Relaxed crystal structures

Ta27N28 (P-6m2), no spin, relaxed in r2SCAN:
{"group": "P-6m2", "cell": {"a": 8.902, "c": 8.606}, "sites": [["N", "1a", 0, 0, 0], ["N", "3j", 0.1338, 0.8662, 0], ["N", "3j", 0.4432, 0.5568, 0], ["N", "3j", 0.7779, 0.2221, 0], ["N", "6n", 0.1109, 0.8891, 0.3312], ["N", "6n", 0.445, 0.555, 0.3357], ["N", "6n", 0.777, 0.223, 0.3353], ["Ta", "6n", 0.8881, 0.1119, 0.1592], ["Ta", "6n", 0.5562, 0.4438, 0.1674], ["Ta", "6n", 0.2255, 0.7745, 0.1684], ["Ta", "3k", 0.8893, 0.1107, 0.5], ["Ta", "3k", 0.5558, 0.4442, 0.5], ["Ta", "3k", 0.2215, 0.7785, 0.5]]}

Ta27CN27 (Amm2), no spin, relaxed in r2SCAN:
{"group": "Amm2", "cell": {"a": 8.639, "b": 8.871, "c": 15.41}, "sites": [["Ta", "2a", 0, 0, 0], ["Ta", "2a", 0, 0, 0.3332], ["Ta", "2a", 0, 0, 0.6664], ["Ta", "4c", 0.333, 0, 0.0013], ["Ta", "4c", 0.3326, 0, 0.6705], ["Ta", "4c", 0.3354, 0, 0.329], ["Ta", "4d", 0, 0.166, 0.4997], ["Ta", "4d", 0, 0.1667, 0.1663], ["Ta", "4d", 0, 0.1676, 0.8337], ["Ta", "8f", 0.3315, 0.1634, 0.8335], ["Ta", "8f", 0.3326, 0.1664, 0.1668], ["Ta", "8f", 0.3366, 0.1673, 0.5018], ["C", "2b", 0.5, 0, 0.4287], ["N", "2b", 0.5, 0, 0.2228], ["N", "2b", 0.5, 0, 0.5748], ["N", "2b", 0.5, 0, 0.8895], ["N", "4c", 0.1616, 0, 0.2194], ["N", "4c", 0.1657, 0, 0.8895], ["N", "4c", 0.1687, 0, 0.5556], ["N", "4e", 0.5, 0.1659, 0.7247], ["N", "4e", 0.5, 0.1674, 0.0569], ["N", "4e", 0.5, 0.1996, 0.3878], ["N", "8f", 0.165, 0.1668, 0.7224], ["N", "8f", 0.1665, 0.1667, 0.0555], ["N", "8f", 0.1682, 0.166, 0.3887]]}

TaN (P-6m2), relaxed in PBEsol:
{"group": "P-6m2", "cell": {"a": 2.924, "c": 2.871}, "sites": [["Ta", "1a", 0, 0, 0], ["N", "1d", "1/3", "2/3", 0.5]]}
